Relaxed structures: Pm-3m Rb3AuO(110) on P-4m2 Si3Ge(112) [diamond structure (110)]

1 cell of Rb3AuO(110) on 1 of Si3Ge(112), with [001] along [1-10]; the film is strained by +0.4% and +0.1% in the plane and −0.1% along its normal. The learned potential PET-MAD placed the film on the substrate, for up to three pairs of terminations. DFT then relaxed up to 6 Å on each side of the interface, with the rest of the substrate held and the rest of the film rigid, and the same atoms of each slab alone.

The interface (6 Au, 12 Ge, 4 H, 6 O, 18 Rb and 36 Si atoms), relaxed in r2SCAN+rVV10:
82
Lattice="5.4703 0 0 0 7.7543 0 0 0 60.48" pbc="T T F"
H 3.58 1.839 6.547
H 0.528 3.796 6.533
H 3.625 5.804 6.517
H 0.485 7.722 6.56
Si 1.407 3.798 7.74
Si 2.723 1.865 7.774
Ge 2.717 5.775 7.757
Si 1.353 7.719 7.776
Si 4.115 1.853 9.661
Ge 0.006 3.818 9.669
Si 4.096 5.774 9.696
Si 5.467 7.686 9.688
Ge 2.735 1.874 11.612
Si 1.366 3.836 11.636
Si 2.737 5.747 11.617
Si 1.374 7.663 11.593
Si 0 3.805 13.549
Si 4.103 5.724 13.53
Ge 0 7.682 13.549
Si 4.103 1.885 13.568
Si 2.735 1.875 15.488
Si 1.368 3.794 15.469
Ge 2.735 5.752 15.488
Si 1.368 7.71 15.507
Si 4.103 1.865 17.407
Ge 0 3.823 17.426
Si 4.103 5.781 17.445
Si 0 7.7 17.426
Si 1.368 7.69 19.346
Ge 2.735 1.893 19.365
Si 1.368 3.851 19.384
Si 2.735 5.77 19.365
Si 4.103 1.922 21.323
Si 0 3.841 21.303
Si 4.103 5.76 21.284
Ge 0 7.718 21.303
Si 2.735 1.911 23.242
Si 1.368 3.831 23.223
Ge 2.735 5.789 23.242
Si 1.368 7.746 23.261
Si 4.11 1.891 25.156
Ge 0.028 3.841 25.219
Si 4.115 5.8 25.192
Si 0.016 7.726 25.211
Ge 2.74 1.908 27.137
Si 2.723 5.781 27.108
Si 1.345 3.864 27.238
Si 1.348 7.704 27.171
Si 4.545 5.751 28.54
Si 4.56 1.929 28.634
Si 0.193 3.866 29.346
Ge 0.221 7.697 29.357
Rb 2.916 6.745 31.573
Rb 0.262 1.644 32.61
O 2.995 1.078 33.197
Au 0.218 5.372 33.523
Rb 2.972 3.362 34.675
Rb 2.99 7.18 35.226
Au 0.245 1.121 36.979
Rb 0.245 4.998 36.979
O 2.98 4.998 36.979
Rb 2.98 3.06 38.908
Rb 2.98 6.937 38.908
Rb 0.245 1.121 40.837
O 2.98 1.121 40.837
Au 0.245 4.998 40.837
Rb 2.98 3.06 42.765
Rb 2.98 6.937 42.765
Au 0.245 1.121 44.694
Rb 0.245 4.998 44.694
O 2.98 4.998 44.694
Rb 2.98 3.06 46.623
Rb 2.98 6.937 46.623
Rb 0.245 1.121 48.552
O 2.98 1.121 48.552
Au 0.245 4.998 48.552
Rb 2.983 3.321 50.208
Rb 2.974 7.168 50.714
Au 0.237 1.436 52.125
O 2.97 4.889 52.411
Rb 0.242 5.455 52.455
Rb 2.971 2.858 53.883

The strained slab of Pm-3m Rb3AuO(110) alone (6 Au, 6 O and 18 Rb atoms), relaxed in r2SCAN+rVV10:
30
Lattice="5.4703 0 0 0 7.7543 0 0 0 35.84" pbc="T T F"
Rb 2.966 6.669 6.816
Rb 0.24 1.563 8.131
O 2.968 0.989 8.241
Au 0.232 5.301 8.561
Rb 2.968 3.255 9.987
Rb 2.996 7.2 10.463
Au 0.248 1.13 12.12
Rb 0.248 5.007 12.12
O 2.983 5.007 12.12
Rb 2.983 3.068 14.049
Rb 2.983 6.945 14.049
Rb 0.248 1.13 15.978
O 2.983 1.13 15.978
Au 0.248 5.007 15.978
Rb 2.983 3.068 17.907
Rb 2.983 6.945 17.907
Au 0.248 1.13 19.835
Rb 0.248 5.007 19.835
O 2.983 5.007 19.835
Rb 2.983 3.068 21.764
Rb 2.983 6.945 21.764
Rb 0.248 1.13 23.693
O 2.983 1.13 23.693
Au 0.248 5.007 23.693
Rb 2.986 3.33 25.349
Rb 2.977 7.177 25.855
Au 0.24 1.445 27.266
O 2.974 4.897 27.552
Rb 0.245 5.463 27.596
Rb 2.975 2.866 29.024
